Relaxed structures from a DFT study of SiH2Cl adsorbed on Si-terminated tetragonal WSi2(112)

They can include metastable forms and reference structures, such as a clean host or a free molecule. Learned potentials proposed many of the starting structures, and made any amorphous part.

A slab (ClH2Si61W24), relaxed in rev-vdW-DF2 with the first 48 atoms held:
88
Lattice="12.8777 0 0 -3.2607 9.6582 0 0 0 25" pbc="T T F"
Si 3.079 3.092 6
Si 9.518 3.092 6
Si -0.154 6.311 6
Si 6.285 6.311 6
Si 3.051 9.531 6
Si 9.49 9.531 6
Si 5.51 2.3 6.67
Si 11.949 2.3 6.67
Si 2.276 5.519 6.67
Si 8.715 5.519 6.67
Si -0.957 8.739 6.67
Si 5.482 8.739 6.67
W 1.479 1.485 7.322
W 7.918 1.485 7.322
W 4.685 4.705 7.322
W 11.124 4.705 7.322
W 1.451 7.924 7.322
W 7.89 7.924 7.322
Si 3.887 0.671 7.973
Si 10.326 0.671 7.973
Si 0.654 3.89 7.973
Si 7.093 3.89 7.973
Si 3.86 7.109 7.973
Si 10.299 7.109 7.973
Si 3.085 3.098 8.643
Si 9.524 3.098 8.643
Si -0.148 6.317 8.643
Si 6.29 6.317 8.643
Si 3.057 9.537 8.643
Si 9.496 9.537 8.643
W 5.493 2.283 9.294
W 11.932 2.283 9.294
W 2.26 5.503 9.294
W 8.699 5.503 9.294
W -0.973 8.722 9.294
W 5.465 8.722 9.294
Si 1.462 1.468 9.946
Si 7.901 1.468 9.946
Si 4.668 4.688 9.946
Si 11.107 4.688 9.946
Si 1.435 7.907 9.946
Si 7.874 7.907 9.946
Si 3.893 0.676 10.616
Si 10.332 0.676 10.616
Si 0.66 3.896 10.616
Si 7.099 3.896 10.616
Si 3.866 7.115 10.616
Si 10.304 7.115 10.616
W 3.079 3.09 11.271
W 9.512 3.095 11.267
W -0.158 6.309 11.272
W 6.285 6.311 11.274
W 3.051 9.529 11.277
W 9.497 9.525 11.263
Si 5.506 2.297 11.877
Si 11.95 2.3 11.874
Si 2.267 5.518 11.877
Si 8.708 5.519 11.877
Si -0.965 8.738 11.879
Si 5.48 8.737 11.876
Si 1.463 1.453 12.764
Si 7.911 1.452 12.769
Si 4.671 4.672 12.758
Si 11.107 4.672 12.757
Si 1.435 7.893 12.765
Si 7.871 7.907 12.777
W 3.918 0.701 13.179
W 10.356 0.698 13.155
W 0.683 3.921 13.185
W 7.123 3.924 13.186
W 3.883 7.136 13.173
W 10.322 7.139 13.178
Si 3.085 3.047 13.886
Si 9.524 3.037 13.886
Si -0.151 6.268 13.888
Si 6.271 6.282 13.882
Si 3.07 9.476 13.895
Si 9.488 9.487 13.887
Si 5.706 2.212 14.375
Si 12.094 2.224 14.363
Si 2.49 5.432 14.371
Si 8.905 5.436 14.375
Si -0.767 8.655 14.38
Si 5.68 8.645 14.474
Si 5.765 8.627 16.82
Cl 7.785 8.692 17.346
H 8.37 0.168 17.422
H 5.197 7.38 17.415

A slab (ClH2Si61W24), relaxed in rev-vdW-DF2 with the first 48 atoms held:
88
Lattice="12.8777 0 0 -3.2607 9.6582 0 0 0 25" pbc="T T F"
Si 3.079 3.092 6
Si 9.518 3.092 6
Si -0.154 6.311 6
Si 6.285 6.311 6
Si 3.051 9.531 6
Si 9.49 9.531 6
Si 5.51 2.3 6.67
Si 11.949 2.3 6.67
Si 2.276 5.519 6.67
Si 8.715 5.519 6.67
Si -0.957 8.739 6.67
Si 5.482 8.739 6.67
W 1.479 1.485 7.322
W 7.918 1.485 7.322
W 4.685 4.705 7.322
W 11.124 4.705 7.322
W 1.451 7.924 7.322
W 7.89 7.924 7.322
Si 3.887 0.671 7.973
Si 10.326 0.671 7.973
Si 0.654 3.89 7.973
Si 7.093 3.89 7.973
Si 3.86 7.109 7.973
Si 10.299 7.109 7.973
Si 3.085 3.098 8.643
Si 9.524 3.098 8.643
Si -0.148 6.317 8.643
Si 6.29 6.317 8.643
Si 3.057 9.537 8.643
Si 9.496 9.537 8.643
W 5.493 2.283 9.294
W 11.932 2.283 9.294
W 2.26 5.503 9.294
W 8.699 5.503 9.294
W -0.973 8.722 9.294
W 5.465 8.722 9.294
Si 1.462 1.468 9.946
Si 7.901 1.468 9.946
Si 4.668 4.688 9.946
Si 11.107 4.688 9.946
Si 1.435 7.907 9.946
Si 7.874 7.907 9.946
Si 3.893 0.676 10.616
Si 10.332 0.676 10.616
Si 0.66 3.896 10.616
Si 7.099 3.896 10.616
Si 3.866 7.115 10.616
Si 10.304 7.115 10.616
W 3.086 3.086 11.262
W 9.517 3.09 11.274
W -0.16 6.315 11.268
W 6.284 6.309 11.271
W 3.047 9.528 11.272
W 9.491 9.531 11.278
Si 5.501 2.3 11.879
Si 11.946 2.299 11.876
Si 2.279 5.518 11.874
Si 8.711 5.518 11.876
Si -0.965 8.738 11.878
Si 5.473 8.736 11.877
Si 1.462 1.469 12.774
Si 7.901 1.454 12.762
Si 4.669 4.673 12.768
Si 11.117 4.67 12.773
Si 1.434 7.891 12.752
Si 7.876 7.892 12.761
W 3.912 0.699 13.18
W 10.347 0.698 13.171
W 0.686 3.916 13.155
W 7.126 3.921 13.179
W 3.887 7.14 13.184
W 10.328 7.144 13.186
Si 9.538 3.035 13.89
Si 3.082 3.053 13.881
Si -0.151 6.251 13.891
Si 6.291 6.267 13.886
Si 3.055 9.485 13.888
Si 9.476 9.502 13.889
Si 5.712 2.209 14.379
Si 8.923 5.425 14.371
Si 2.407 5.457 14.365
Si -0.757 8.643 14.374
Si 5.691 8.655 14.372
Si -0.735 2.207 14.472
Si 12.069 2.384 16.813
Cl -1.407 4.334 17.266
H 0.549 2.193 17.409
H 11.091 1.462 17.464

A slab (ClH2Si61W24), relaxed in rev-vdW-DF2 with the first 48 atoms held:
88
Lattice="12.8777 0 0 -3.2607 9.6582 0 0 0 25" pbc="T T F"
Si 3.079 3.092 6
Si 9.518 3.092 6
Si -0.154 6.311 6
Si 6.285 6.311 6
Si 3.051 9.531 6
Si 9.49 9.531 6
Si 5.51 2.3 6.67
Si 11.949 2.3 6.67
Si 2.276 5.519 6.67
Si 8.715 5.519 6.67
Si -0.957 8.739 6.67
Si 5.482 8.739 6.67
W 1.479 1.485 7.322
W 7.918 1.485 7.322
W 4.685 4.705 7.322
W 11.124 4.705 7.322
W 1.451 7.924 7.322
W 7.89 7.924 7.322
Si 3.887 0.671 7.973
Si 10.326 0.671 7.973
Si 0.654 3.89 7.973
Si 7.093 3.89 7.973
Si 3.86 7.109 7.973
Si 10.299 7.109 7.973
Si 3.085 3.098 8.643
Si 9.524 3.098 8.643
Si -0.148 6.317 8.643
Si 6.29 6.317 8.643
Si 3.057 9.537 8.643
Si 9.496 9.537 8.643
W 5.493 2.283 9.294
W 11.932 2.283 9.294
W 2.26 5.503 9.294
W 8.699 5.503 9.294
W -0.973 8.722 9.294
W 5.465 8.722 9.294
Si 1.462 1.468 9.946
Si 7.901 1.468 9.946
Si 4.668 4.688 9.946
Si 11.107 4.688 9.946
Si 1.435 7.907 9.946
Si 7.874 7.907 9.946
Si 3.893 0.676 10.616
Si 10.332 0.676 10.616
Si 0.66 3.896 10.616
Si 7.099 3.896 10.616
Si 3.866 7.115 10.616
Si 10.304 7.115 10.616
W 3.075 3.09 11.272
W 9.518 3.091 11.272
W -0.149 6.306 11.263
W 6.284 6.31 11.275
W 3.051 9.529 11.272
W 9.485 9.533 11.268
Si 5.499 2.299 11.876
Si 11.94 2.3 11.877
Si 2.267 5.519 11.879
Si 8.713 5.517 11.877
Si -0.955 8.738 11.875
Si 5.478 8.736 11.877
Si 1.462 1.453 12.756
Si 7.906 1.453 12.756
Si 4.669 4.673 12.763
Si 11.102 4.686 12.777
Si 1.436 7.892 12.766
Si 7.884 7.89 12.766
W 3.916 0.702 13.184
W 10.356 0.704 13.185
W 0.677 3.919 13.179
W 7.117 3.918 13.169
W 3.892 7.141 13.178
W 10.328 7.136 13.161
Si 3.082 3.046 13.889
Si 9.502 3.056 13.885
Si -0.152 6.269 13.882
Si 6.304 6.253 13.894
Si 3.058 9.483 13.888
Si 9.496 9.476 13.885
Si -0.736 2.211 14.375
Si 5.737 2.207 14.367
Si 2.481 5.427 14.378
Si 5.692 8.641 14.374
Si -0.812 8.668 14.364
Si 8.922 5.412 14.476
Si 8.995 5.345 16.821
H 10.41 5.484 17.281
H 8.16 6.415 17.444
Cl 8.299 3.506 17.515

A slab (ClH2Si61W24), relaxed in rev-vdW-DF2 with the first 48 atoms held:
88
Lattice="12.8777 0 0 -3.2607 9.6582 0 0 0 25" pbc="T T F"
Si 3.079 3.092 6
Si 9.518 3.092 6
Si -0.154 6.311 6
Si 6.285 6.311 6
Si 3.051 9.531 6
Si 9.49 9.531 6
Si 5.51 2.3 6.67
Si 11.949 2.3 6.67
Si 2.276 5.519 6.67
Si 8.715 5.519 6.67
Si -0.957 8.739 6.67
Si 5.482 8.739 6.67
W 1.479 1.485 7.322
W 7.918 1.485 7.322
W 4.685 4.705 7.322
W 11.124 4.705 7.322
W 1.451 7.924 7.322
W 7.89 7.924 7.322
Si 3.887 0.671 7.973
Si 10.326 0.671 7.973
Si 0.654 3.89 7.973
Si 7.093 3.89 7.973
Si 3.86 7.109 7.973
Si 10.299 7.109 7.973
Si 3.085 3.098 8.643
Si 9.524 3.098 8.643
Si -0.148 6.317 8.643
Si 6.29 6.317 8.643
Si 3.057 9.537 8.643
Si 9.496 9.537 8.643
W 5.493 2.283 9.294
W 11.932 2.283 9.294
W 2.26 5.503 9.294
W 8.699 5.503 9.294
W -0.973 8.722 9.294
W 5.465 8.722 9.294
Si 1.462 1.468 9.946
Si 7.901 1.468 9.946
Si 4.668 4.688 9.946
Si 11.107 4.688 9.946
Si 1.435 7.907 9.946
Si 7.874 7.907 9.946
Si 3.893 0.676 10.616
Si 10.332 0.676 10.616
Si 0.66 3.896 10.616
Si 7.099 3.896 10.616
Si 3.866 7.115 10.616
Si 10.304 7.115 10.616
W 3.086 3.087 11.263
W 9.517 3.09 11.276
W -0.16 6.315 11.267
W 6.284 6.309 11.271
W 3.048 9.528 11.272
W 9.49 9.53 11.274
Si 5.501 2.299 11.879
Si 11.946 2.298 11.876
Si 2.277 5.519 11.874
Si 8.711 5.517 11.877
Si -0.965 8.738 11.877
Si 5.472 8.737 11.877
Si 1.459 1.468 12.777
Si 7.901 1.454 12.765
Si 4.669 4.672 12.763
Si 11.116 4.671 12.769
Si 1.435 7.892 12.756
Si 7.877 7.892 12.758
W 3.911 0.7 13.178
W 10.349 0.698 13.173
W 0.684 3.917 13.155
W 7.124 3.921 13.179
W 3.888 7.14 13.185
W 10.328 7.143 13.186
Si 3.076 3.048 13.887
Si 9.536 3.038 13.895
Si -0.148 6.256 13.886
Si 6.29 6.266 13.886
Si 3.055 9.487 13.888
Si 9.476 9.502 13.883
Si 5.7 2.216 14.38
Si 2.423 5.443 14.363
Si 8.913 5.431 14.375
Si -0.766 8.654 14.375
Si 5.697 8.651 14.371
Si -0.732 2.206 14.473
Si -0.649 2.207 16.818
Cl 1.371 2.279 17.345
H 11.661 0.966 17.427
H 11.57 3.411 17.408
